Relaxed structures from a DFT study of these cases:
- an O vacancy near the interface of amorphous Al2O3 on amorphous InGaZn4O7
- an O vacancy with added H near the interface of amorphous Al2O3 on amorphous InGaZn4O7

They can include metastable forms and reference structures, such as a clean host or a free molecule. Learned potentials proposed many of the starting structures, and made any amorphous part.

A periodic cell (Al52Ga11HIn11O154Zn44, charge +3), relaxed in r2SCAN:
273
Lattice="11 0 0 0 11 0 0 0 25.5228" pbc="T T T"
Al 3.626 1.353 0.03
Zn 3.534 4.356 0.044
Zn 0.565 1.328 0.222
O 5.495 3.873 0.172
O 8.574 7.742 0.181
Al 10.701 4.553 0.349
Zn 2.243 7 0.429
Zn 10.524 7.882 0.441
Zn 5.102 8.638 0.418
Ga 6.645 0.493 0.521
O 7.007 9.723 0.595
In 7.58 5.81 0.694
O 3.218 8.853 0.798
Zn 8.618 2.312 1.417
O 2.994 5.578 1.42
O 6.029 7.188 1.441
O 3.924 1.896 1.687
O 10.423 1.556 1.83
O 6.866 1.37 2.122
O 7.752 3.979 2.074
O 10.862 4.447 2.14
O 0.894 7.588 2.078
In 7.756 8.442 2.136
In 5.694 3.185 2.268
Zn 4.469 6.497 2.363
Zn 1.359 5.673 2.572
O 8.72 6.592 2.571
Zn 2.375 8.896 2.64
Zn 10.709 10.889 2.777
Ga 3.056 0.952 3.04
O 9.551 9.35 2.964
O 1.673 10.682 3.024
Zn 0.338 2.762 3.174
O 4.888 4.866 3.316
Zn 10.497 7.663 3.501
In 8.95 4.806 3.64
O 3.814 7.892 3.602
O 6.965 9.571 3.67
Zn 6.333 0.586 3.825
O 2.159 2.411 3.832
O 4.414 10.963 3.783
O 5.431 2.478 4.408
O 1.961 5.452 4.436
Zn 5.248 8.973 4.427
In 3.446 3.84 4.639
Ga 8.673 10.008 4.61
O 10.208 3.364 4.718
O 10.311 0.163 4.787
Zn 5.753 5.774 4.811
O 0.969 8.387 4.803
O 9.961 6.324 5.039
Zn 2.635 7.278 5.052
Zn 1.094 10.342 5.121
O 7.682 0.437 5.341
O 7.569 5.012 5.271
Zn 4.357 0.605 5.645
O 6.38 7.397 5.56
In 0.385 4.843 5.735
O 8.942 8.659 5.844
Zn 9.429 1.58 5.867
Ga 8.156 6.871 5.899
O 2.493 0.282 6.131
O 4.657 4.676 6.071
In 6.454 3.262 6.153
O 5.027 9.78 6.205
In 10.811 7.999 6.549
O 1.831 3.591 6.662
Zn 1.486 1.679 6.843
O 3.31 7.709 6.8
Zn 6.656 10.773 6.878
O 5.445 1.462 7.071
O 8.202 2.463 7.118
Zn 5.384 8.137 7.205
Zn 2.933 9.623 7.314
O 0.587 6.199 7.41
O 0.878 9.488 7.462
O 10.737 1.492 7.562
O 8.704 6.855 7.736
Zn 4.674 5.125 7.937
O 6.228 4.02 8.219
Zn 2.358 6.83 8.181
O 6.779 9.594 8.401
Zn 4.212 1.194 8.539
Zn 9.7 2.863 8.463
Ga 1.954 3.819 8.512
O 5.589 6.757 8.532
Zn 0.111 10.846 8.567
Zn 6.942 2.275 8.692
Zn 7.283 5.636 8.744
Zn 10.236 5.75 8.86
O 3.861 10.316 8.916
O 2.608 2.165 8.984
O 3.102 5.128 9.086
In 8.349 8.464 9.148
O 8.789 4.48 9.226
O 0.38 4.031 9.407
O 9.552 10.115 9.63
O 2.388 7.723 9.84
O 5.683 1.366 9.931
Zn 5.693 10.208 10.007
O 8.56 2.036 10.054
O 10.376 7.134 10.236
O 1.153 10.979 10.248
Zn 5.548 7.298 10.377
O 7.53 7.046 10.453
Ga 8.525 0.323 10.688
In 2.85 9.632 10.657
Ga 8.384 3.739 10.903
Ga 1.038 7.28 10.946
In 2.118 1.706 10.989
Zn 3.503 5.162 11.027
O 4.757 8.858 11.215
Zn 0.338 4.389 11.347
Zn 10.785 9.965 11.304
O 7.201 10.267 11.273
Ga 5.43 2.425 11.378
O 6.624 3.849 11.398
O 3.761 3.266 11.648
O 9.527 4.893 11.806
Zn 8.969 6.905 11.784
O 3.398 0.331 11.891
O 4.894 6.145 11.932
O 1.67 5.777 11.968
O 1.167 8.793 11.997
O 0.639 2.637 12.149
O 9.649 0.292 12.169
Zn 6.391 5.281 12.748
O 9.394 8.524 12.807
Zn 4.788 7.908 12.924
Ga 10.126 1.816 13.028
Zn 7.812 9.645 12.998
O 5.617 1.575 13.117
O 8.502 2.738 13.128
Al 4.046 0.615 13.481
Zn 4.149 3.47 13.681
Zn 9.176 4.662 13.728
O 7.927 6.111 13.667
Al 2.038 6.151 13.722
Zn 0.098 8.641 13.656
O 3.085 7.568 13.838
Zn 1.442 2.783 14.141
O 6.353 8.378 14.07
Ga 6.998 2.367 14.159
O 3.159 1.874 14.27
O 6.023 4.044 14.342
O 2.629 4.605 14.38
O 4.2 10.061 14.406
O 0.093 1.327 14.455
O 10.735 3.989 14.456
O 0.577 6.82 14.501
O 7.216 10.707 14.581
O 1.272 9.724 14.818
Al 7.489 7.291 14.934
Al 2.851 8.935 14.921
Al 5.809 9.805 15.238
Al 0.341 0.047 15.56
O 7.745 1.925 15.823
Al 10.63 6.98 15.93
O 9.017 7.804 15.86
O 9.684 10.431 15.926
Al 8.107 0.224 15.985
Al 5.86 4.785 16.073
O 4.177 5.691 16.109
Al 10.814 3.873 16.162
Al 3.108 4.244 16.172
O 6.619 6.435 16.174
O 1.53 3.309 16.355
O 4.625 3.292 16.355
O 5.36 0.175 16.583
O 3.078 8.303 16.565
O 10.212 5.499 16.73
O 6.405 8.915 16.681
O 7.431 4.237 16.964
Al 9.632 9.073 17.038
O 0.84 0.596 17.076
O 0.228 8.249 17.052
Al 4.886 1.768 17.203
O 9.847 2.995 17.271
Al 7.979 2.589 17.527
Al 3.622 6.68 17.458
Al 1.617 1.997 17.617
Al 8.657 5.302 17.663
O 7.777 10.961 17.729
Al 6.455 7.449 17.784
Al 1.808 8.647 17.844
O 3.296 1.527 17.973
O 2.775 4.795 18.005
Al 6.115 10.238 17.995
H 1.854 5.102 18.106
O 6.243 2.347 18.238
O 5.062 6.506 18.465
O 7.837 6.607 18.525
O 2.38 7.184 18.602
O 9.471 9.444 18.734
O 2.217 10.037 18.797
O 1.106 2.913 19.03
O 8.803 1.898 19.066
O 5.956 8.788 19.053
Al 10.203 3.056 19.164
O 9.177 4.562 19.206
O 5.133 0.142 19.338
Al 8.957 0.152 19.281
Al 3.362 0.299 19.261
Al 5.85 3.082 19.764
Al 2.519 4.082 19.876
O 1.089 5.337 20.047
O 4.047 3.071 20.143
O 6.496 4.699 20.076
Al 5.214 5.908 20.132
O 0.735 8.428 20.098
Al 10.003 8.501 20.106
Al 8.175 5.64 20.223
O 10.687 0.285 20.268
Al 1.998 6.987 20.343
Al 1.178 10.165 20.43
O 9.336 6.993 20.502
O 3.574 5.544 20.627
Al 5.058 8.618 20.581
O 7.782 10.78 20.577
O 2.482 0.387 20.785
Al 6.144 0.311 20.916
O 10.477 3.051 20.987
O 3.322 8.303 20.953
O 6.032 2.054 21.178
O 5.887 7.141 21.195
Al 0.444 4.454 21.421
Al 10.747 1.447 21.694
O 9.555 9.19 21.675
O 5.315 9.946 21.671
Al 4.423 2.574 21.886
O 2.122 3.817 21.865
O 8.36 5.56 22.068
O 1.828 6.652 22.134
Al 9.04 7.3 22.24
Al 8.427 10.469 22.264
O 0.966 10.068 22.358
O 9.245 1.12 22.545
Al 3.288 5.335 22.512
Al 2.382 0.304 22.582
O 4.022 1.104 22.744
O 4.723 4.076 22.804
Al 2.984 8.063 22.756
O 1.117 1.632 22.887
O 6.848 0.297 22.996
O 10.752 4.84 22.991
O 7.636 7.962 23.016
O 4.222 6.811 23.137
Al 5.988 7.216 23.117
O 10.455 7.497 23.304
O 7.537 3.371 23.412
Al 8.927 4.58 23.386
Al 10.638 9.313 23.405
Al 5.088 10.523 23.412
O 3.269 9.828 23.483
Al 7.902 1.652 23.565
Al 1.647 3.244 23.729
Al 0.834 6.354 23.684
O 8.985 9.944 23.927
Al 6.034 4.218 24.03
O 2.263 5.032 24.021
O 5.75 8.847 24.119
O 6.551 5.874 24.225
O 1.97 7.838 24.244
Al 7.716 8.888 24.585
O 3.055 2.719 24.677
Al 2.139 9.564 25.023
O 5.052 0.401 25.09
O 0.417 3.143 25.083
O 0.323 9.521 25.104
O 9.077 4.707 25.16
O 8.017 1.465 25.287
O 0.367 6.12 25.439
O 2.182 0.327 25.472

A periodic cell (Al52Ga11HIn11O154Zn44, charge +3), relaxed in r2SCAN:
273
Lattice="11 0 0 0 11 0 0 0 25.5228" pbc="T T T"
Al 3.671 1.342 0.029
Zn 3.57 4.354 0.078
Zn 0.606 1.313 0.226
O 5.532 3.875 0.184
O 8.606 7.718 0.198
Al 10.722 4.543 0.357
Zn 2.27 6.975 0.425
Zn 5.134 8.643 0.44
Ga 6.694 0.487 0.541
Zn 10.554 7.871 0.475
O 7.064 9.718 0.612
In 7.603 5.794 0.71
O 3.248 8.831 0.817
Zn 8.657 2.32 1.447
O 3.017 5.573 1.445
O 6.056 7.181 1.454
O 3.949 1.893 1.69
O 10.461 1.551 1.834
O 6.898 1.373 2.142
O 7.771 3.977 2.096
O 10.878 4.442 2.148
O 0.912 7.58 2.088
In 7.78 8.429 2.154
In 5.714 3.176 2.281
Zn 4.493 6.497 2.376
Zn 1.371 5.67 2.579
O 8.748 6.588 2.59
Zn 2.389 8.888 2.65
Zn 10.734 10.883 2.782
Ga 3.077 0.951 3.04
O 9.572 9.349 2.972
O 1.697 10.68 3.021
Zn 0.361 2.761 3.181
O 4.916 4.862 3.326
Zn 10.516 7.662 3.512
O 3.833 7.887 3.613
In 8.965 4.806 3.659
O 6.985 9.564 3.681
Zn 6.357 0.57 3.824
O 2.181 2.414 3.829
O 4.438 10.956 3.771
O 5.422 2.468 4.43
O 1.974 5.458 4.441
Zn 5.254 8.985 4.43
In 3.458 3.848 4.641
Ga 8.696 10.014 4.614
O 10.225 3.367 4.726
O 10.329 0.169 4.789
Zn 5.764 5.788 4.822
O 0.988 8.393 4.802
O 9.974 6.329 5.056
Zn 2.65 7.279 5.061
Zn 1.111 10.352 5.138
O 7.7 0.442 5.34
O 7.58 5.021 5.283
Zn 4.386 0.65 5.623
O 6.395 7.409 5.57
In 0.398 4.857 5.741
O 8.963 8.667 5.849
Zn 9.444 1.596 5.859
Ga 8.169 6.883 5.914
O 2.523 0.319 6.115
O 4.665 4.689 6.076
In 6.462 3.279 6.159
O 5.017 9.8 6.203
In 10.831 8.013 6.551
O 1.846 3.615 6.659
O 3.323 7.72 6.804
Zn 1.515 1.701 6.854
Zn 6.664 10.781 6.869
O 5.468 1.472 7.082
O 8.209 2.469 7.115
Zn 5.41 8.155 7.21
Zn 2.984 9.65 7.272
O 0.6 6.219 7.419
O 0.908 9.521 7.426
O 10.752 1.521 7.546
O 8.702 6.872 7.749
Zn 4.673 5.136 7.943
O 6.231 4.034 8.222
Zn 2.369 6.868 8.196
O 6.773 9.574 8.37
Zn 4.216 1.216 8.535
Zn 9.704 2.878 8.453
Ga 1.957 3.855 8.506
O 5.572 6.77 8.54
Zn 0.116 10.865 8.527
Zn 6.944 2.28 8.682
Zn 7.276 5.655 8.749
Zn 10.236 5.771 8.851
O 3.871 10.329 8.908
O 2.612 2.193 8.957
O 3.099 5.161 9.091
O 8.796 4.491 9.204
In 8.344 8.479 9.175
O 0.389 4.052 9.412
O 9.563 10.142 9.602
O 5.683 1.391 9.928
O 2.372 7.733 9.871
Zn 5.668 10.214 9.967
O 8.563 2.046 10.057
O 1.168 0.021 10.205
O 10.352 7.153 10.233
O 7.503 7.036 10.444
Zn 5.523 7.32 10.381
In 2.843 9.658 10.643
Ga 8.521 0.327 10.673
Ga 8.38 3.758 10.875
In 2.106 1.759 10.966
Zn 3.448 5.22 11.041
Ga 1.004 7.309 10.969
O 4.739 8.876 11.234
O 7.207 10.22 11.178
Ga 5.408 2.481 11.349
Zn 10.815 10.042 11.255
O 6.625 3.88 11.37
Zn 0.335 4.418 11.35
O 3.739 3.319 11.623
O 3.405 0.386 11.828
O 9.516 4.893 11.796
Zn 8.942 6.878 11.769
O 4.867 6.164 11.936
O 1.621 5.821 12.022
O 1.109 8.832 11.993
O 0.607 2.652 12.129
O 9.635 0.289 12.164
Zn 6.386 5.305 12.713
O 9.245 8.479 12.823
Zn 4.709 7.891 12.938
Zn 7.658 9.575 12.932
Ga 10.104 1.82 13.005
O 5.604 1.637 13.085
O 8.498 2.768 13.174
Al 4.034 0.7 13.42
Zn 10.928 8.699 13.624
Zn 4.11 3.555 13.67
Zn 9.202 4.668 13.732
O 7.916 6.083 13.657
Al 1.946 6.204 13.803
O 3.006 7.631 13.863
Zn 1.409 2.876 14.142
O 6.281 8.329 14.101
O 3.114 1.942 14.192
Ga 6.962 2.417 14.159
O 6.011 4.095 14.315
O 4.116 10.135 14.308
O 2.645 4.689 14.44
O 0.009 1.505 14.51
O 10.831 4.196 14.465
O 7.053 10.66 14.463
O 0.515 6.961 14.569
O 1.123 9.886 14.603
Al 2.673 9.12 14.733
Al 7.484 7.266 14.898
Al 5.653 9.773 15.207
Al 0.272 0.138 15.517
Al 8.018 0.135 15.806
O 7.697 1.848 15.828
O 9.654 10.507 15.812
O 8.9 7.906 15.873
Al 10.536 7.132 15.993
Al 5.857 4.794 16.055
Al 10.857 4.006 16.175
Al 3.128 4.205 16.24
O 4.187 5.7 16.232
O 6.65 6.441 16.19
O 4.675 3.252 16.275
O 1.53 3.318 16.353
O 5.394 0.204 16.533
O 2.83 8.81 16.48
O 10.165 5.602 16.743
H 3.789 8.719 16.719
O 5.519 8.733 16.709
O 7.416 4.22 16.923
O 0.869 0.58 17.034
O 0.087 8.396 17.106
Al 9.363 9.27 17.084
Al 4.925 1.768 17.186
O 9.837 3.106 17.229
O 7.693 10.2 17.284
Al 8.021 2.6 17.458
Al 1.637 1.983 17.577
Al 8.636 5.287 17.657
Al 3.617 6.138 17.837
Al 6.349 7.368 17.8
Al 1.671 8.692 17.919
Al 5.972 10.076 17.901
O 3.325 1.519 17.961
O 2.989 4.532 18.076
O 6.299 2.3 18.253
O 7.796 6.562 18.543
O 2.433 7.204 18.518
O 5.118 6.389 18.64
O 9.565 9.576 18.829
O 8.909 1.713 18.872
O 2.201 10.062 18.87
O 1.084 2.834 19.016
Al 10.226 3.034 19.125
O 6.068 8.724 19.094
O 9.124 4.485 19.204
O 5.137 0.057 19.273
Al 3.365 0.32 19.278
Al 9.227 0.158 19.571
Al 2.495 4.037 19.727
Al 5.838 3.033 19.774
O 1.114 5.3 20.053
O 0.787 8.394 20.055
Al 10.048 8.475 20.097
O 4.037 3.017 20.183
O 6.527 4.612 20.171
Al 8.183 5.615 20.227
Al 5.263 5.816 20.299
Al 2.045 6.933 20.326
O 10.823 0.315 20.418
O 9.354 6.98 20.485
Al 1.28 10.122 20.514
O 3.572 5.521 20.643
Al 5.12 8.566 20.596
O 7.852 10.824 20.63
Al 6.167 0.251 20.811
O 2.579 0.364 20.858
O 3.368 8.273 20.945
O 10.482 3.037 20.98
O 6.024 1.966 21.166
O 5.942 7.107 21.263
Al 0.482 4.428 21.434
O 9.605 9.193 21.669
O 5.386 9.927 21.665
Al 10.804 1.492 21.794
Al 4.431 2.532 21.908
O 2.123 3.787 21.945
O 8.387 5.561 22.074
O 1.848 6.641 22.134
Al 9.065 7.292 22.234
Al 8.451 10.442 22.333
O 1.065 9.979 22.399
Al 3.284 5.304 22.524
O 9.285 1.115 22.59
Al 2.448 0.274 22.65
O 4.072 1.088 22.832
O 4.753 4.056 22.799
Al 3.013 8.041 22.759
O 1.165 1.591 22.958
O 10.766 4.825 22.997
O 7.676 7.976 23.025
O 6.91 0.251 23.099
O 4.248 6.784 23.147
Al 6.021 7.211 23.158
O 10.481 7.476 23.299
O 7.558 3.358 23.414
Al 8.944 4.579 23.396
Al 10.698 9.277 23.434
Al 5.156 10.511 23.43
O 3.345 9.79 23.503
Al 7.933 1.645 23.603
Al 0.856 6.338 23.691
Al 1.689 3.245 23.761
Al 6.057 4.207 24.034
O 9.06 9.913 23.961
O 2.29 5.041 24.058
O 5.795 8.823 24.148
O 6.594 5.859 24.233
O 1.998 7.822 24.248
Al 7.765 8.877 24.611
O 3.096 2.726 24.708
Al 2.187 9.538 25.035
O 5.094 0.369 25.134
O 0.448 3.135 25.099
O 0.371 9.498 25.134
O 9.096 4.688 25.172
O 8.064 1.474 25.322
O 2.226 0.314 25.441
O 0.384 6.112 25.448

A periodic cell (Al52Ga11HIn11O154Zn44, charge +3), relaxed in HSE06:
273
Lattice="11 0 0 0 11 0 0 0 25.5228" pbc="T T T"
Zn 3.581 4.355 0.061
Zn 0.616 1.333 0.18
O 5.536 3.869 0.165
O 8.614 7.73 0.186
Al 10.736 4.559 0.33
Zn 2.265 6.983 0.398
Zn 5.142 8.647 0.411
Ga 6.699 0.487 0.52
Zn 10.562 7.88 0.455
O 7.07 9.721 0.585
In 7.625 5.812 0.698
O 3.249 8.836 0.783
Zn 8.662 2.316 1.417
O 3.027 5.591 1.416
O 6.062 7.192 1.429
O 3.96 1.881 1.658
O 10.479 1.559 1.801
O 6.901 1.369 2.115
O 7.795 3.982 2.072
O 10.904 4.454 2.114
O 0.914 7.585 2.091
In 7.781 8.434 2.126
In 5.749 3.189 2.25
Zn 4.496 6.517 2.356
Zn 1.39 5.676 2.562
O 8.714 6.583 2.57
Zn 2.404 8.896 2.61
Zn 10.714 10.889 2.734
O 9.57 9.345 2.941
Ga 3.088 0.971 3.014
O 1.703 10.693 2.994
Zn 0.362 2.78 3.158
O 4.924 4.876 3.285
Zn 10.521 7.679 3.517
In 8.962 4.815 3.647
O 3.833 7.904 3.604
O 6.988 9.579 3.636
O 4.419 0.008 3.815
Zn 6.333 0.624 3.835
O 2.202 2.43 3.811
O 5.508 2.529 4.361
O 1.99 5.457 4.433
Zn 5.299 8.96 4.42
In 3.489 3.86 4.576
Ga 8.679 10.009 4.58
O 10.308 0.17 4.745
O 10.232 3.393 4.696
Zn 5.785 5.75 4.809
O 0.979 8.41 4.832
O 9.985 6.324 5.024
Zn 1.103 10.37 5.025
Zn 2.649 7.3 5.055
O 7.694 0.422 5.334
O 7.597 5.021 5.279
O 6.385 7.389 5.548
Zn 4.282 0.516 5.692
In 0.411 4.856 5.716
O 8.964 8.65 5.794
Zn 9.412 1.558 5.867
Ga 8.162 6.881 5.885
O 4.65 4.667 6.048
In 6.44 3.253 6.147
O 2.414 0.235 6.178
O 5.06 9.76 6.185
In 10.805 7.999 6.547
O 1.786 3.592 6.689
O 3.277 7.719 6.827
Zn 1.472 1.69 6.884
Zn 6.64 10.791 6.867
O 5.387 1.466 7.038
O 8.165 2.439 7.111
Zn 5.343 8.128 7.189
O 0.571 6.196 7.397
Zn 2.823 9.599 7.383
O 10.702 1.468 7.559
O 0.827 9.377 7.622
O 8.695 6.9 7.724
Zn 4.655 5.132 7.922
O 6.219 4.04 8.183
Zn 2.311 6.852 8.219
O 6.768 9.639 8.412
Zn 4.185 1.208 8.546
Zn 9.669 2.849 8.453
Ga 1.927 3.841 8.525
O 5.568 6.766 8.528
Zn 0.064 10.835 8.579
Zn 6.914 2.302 8.694
Zn 7.27 5.664 8.708
Zn 10.236 5.764 8.862
O 3.827 10.323 8.92
O 2.571 2.18 8.986
O 3.088 5.138 9.084
In 8.31 8.49 9.126
O 8.776 4.493 9.181
O 0.366 4.046 9.433
O 9.505 10.121 9.651
O 5.644 1.419 9.921
O 2.402 7.704 9.905
Zn 5.654 10.235 10.003
O 8.537 2.052 10.059
O 1.143 10.996 10.246
O 10.391 7.105 10.264
O 7.513 7.072 10.419
Zn 5.524 7.319 10.376
Ga 8.499 0.342 10.707
In 2.827 9.649 10.665
Ga 8.366 3.771 10.851
In 2.08 1.73 10.987
Zn 3.454 5.208 11.048
Ga 1.031 7.291 10.998
O 4.727 8.873 11.232
Zn 10.772 9.995 11.285
O 7.141 10.336 11.269
Ga 5.397 2.473 11.37
O 6.624 3.865 11.384
Zn 0.323 4.414 11.374
O 3.738 3.314 11.644
Zn 8.949 6.894 11.749
O 3.394 0.382 11.845
O 9.493 4.877 11.795
O 4.881 6.166 11.932
O 1.118 8.819 12.008
O 0.61 2.648 12.149
O 1.63 5.805 12.052
O 9.645 0.316 12.162
Zn 6.386 5.294 12.728
O 9.276 8.519 12.777
Zn 4.706 7.891 12.94
Ga 10.104 1.824 13.029
Zn 7.667 9.583 12.952
O 5.591 1.644 13.108
O 8.497 2.758 13.221
Al 4.026 0.697 13.435
Zn 10.946 8.676 13.644
Zn 4.103 3.54 13.689
Zn 9.189 4.657 13.731
O 7.919 6.1 13.66
Al 1.953 6.199 13.827
O 3.009 7.629 13.885
O 6.284 8.331 14.112
O 3.109 1.933 14.211
Ga 6.956 2.41 14.183
Zn 1.406 2.869 14.168
O 6.011 4.091 14.333
O 4.115 10.134 14.326
O 0.011 1.497 14.526
O 10.821 4.196 14.483
O 2.651 4.689 14.467
O 7.056 10.657 14.492
O 0.521 6.955 14.593
O 1.125 9.881 14.631
Al 2.674 9.117 14.754
Al 7.478 7.263 14.91
Al 5.656 9.771 15.22
Al 0.274 0.137 15.537
Al 8.014 0.132 15.834
O 9.654 10.512 15.834
O 7.686 1.841 15.853
O 8.906 7.905 15.873
Al 10.536 7.126 16.01
Al 5.856 4.787 16.069
Al 10.857 4.008 16.187
O 6.651 6.436 16.201
O 4.677 3.243 16.291
Al 3.134 4.199 16.257
O 4.195 5.688 16.253
O 1.528 3.324 16.37
O 2.833 8.803 16.497
O 5.4 0.202 16.552
H 3.787 8.716 16.734
O 5.521 8.731 16.718
O 10.16 5.601 16.755
O 7.414 4.217 16.932
O 0.873 0.592 17.047
O 0.085 8.389 17.119
Al 9.365 9.267 17.089
Al 4.93 1.763 17.206
O 9.831 3.12 17.242
O 7.697 10.186 17.3
Al 8.019 2.603 17.472
Al 1.641 1.989 17.591
Al 8.635 5.277 17.665
Al 6.35 7.366 17.805
Al 3.621 6.129 17.851
Al 1.669 8.685 17.935
Al 5.976 10.07 17.907
O 3.327 1.518 17.973
O 2.994 4.526 18.087
O 6.3 2.305 18.269
O 7.794 6.553 18.546
O 2.432 7.195 18.519
O 5.117 6.397 18.651
O 9.574 9.581 18.831
O 8.916 1.714 18.873
O 2.206 10.059 18.873
O 1.083 2.841 19.024
Al 10.226 3.037 19.129
O 6.073 8.721 19.095
O 9.122 4.486 19.215
O 5.142 0.053 19.275
Al 3.371 0.312 19.279
Al 9.233 0.159 19.569
Al 2.499 4.038 19.737
Al 5.837 3.04 19.784
O 0.795 8.398 20.047
O 1.122 5.302 20.052
Al 10.056 8.481 20.094
O 4.041 3.023 20.191
O 6.526 4.616 20.176
Al 8.182 5.623 20.224
Al 5.267 5.821 20.303
Al 2.055 6.929 20.321
O 10.827 0.319 20.412
O 9.35 6.992 20.478
Al 1.282 10.128 20.511
O 3.579 5.522 20.641
Al 5.128 8.566 20.591
O 7.857 10.828 20.623
Al 6.174 0.255 20.813
O 2.581 0.364 20.854
O 3.381 8.266 20.936
O 10.485 3.039 20.98
O 6.023 1.968 21.168
O 5.95 7.111 21.262
Al 0.487 4.43 21.426
O 9.612 9.2 21.661
O 5.389 9.929 21.655
Al 10.811 1.493 21.785
Al 4.433 2.535 21.909
O 2.127 3.791 21.933
O 8.394 5.57 22.065
O 1.859 6.641 22.121
Al 9.07 7.296 22.224
Al 8.461 10.45 22.322
O 1.065 9.993 22.391
Al 3.289 5.307 22.515
Al 2.449 0.278 22.644
O 9.291 1.118 22.579
Al 3.028 8.037 22.742
O 4.07 1.091 22.829
O 4.758 4.056 22.799
O 1.169 1.599 22.945
O 10.771 4.837 22.982
O 7.685 7.975 23.019
O 6.915 0.255 23.075
O 4.258 6.781 23.138
Al 6.032 7.211 23.148
O 10.489 7.482 23.278
O 7.571 3.366 23.405
Al 8.951 4.591 23.385
Al 10.702 9.278 23.415
Al 5.16 10.509 23.413
O 3.352 9.787 23.478
Al 7.934 1.65 23.58
Al 1.694 3.257 23.741
Al 0.862 6.344 23.668
O 9.066 9.917 23.945
Al 6.069 4.212 24.025
O 2.294 5.046 24.042
O 5.801 8.825 24.124
O 6.603 5.862 24.23
O 2.003 7.828 24.219
Al 7.773 8.88 24.593
O 3.087 2.73 24.699
Al 2.19 9.54 24.999
O 5.101 0.364 25.113
O 0.448 3.152 25.067
O 0.378 9.497 25.111
O 9.107 4.708 25.155
O 8.06 1.475 25.295
O 2.23 0.315 25.396
O 0.393 6.128 25.425
Al 3.678 1.339 25.517
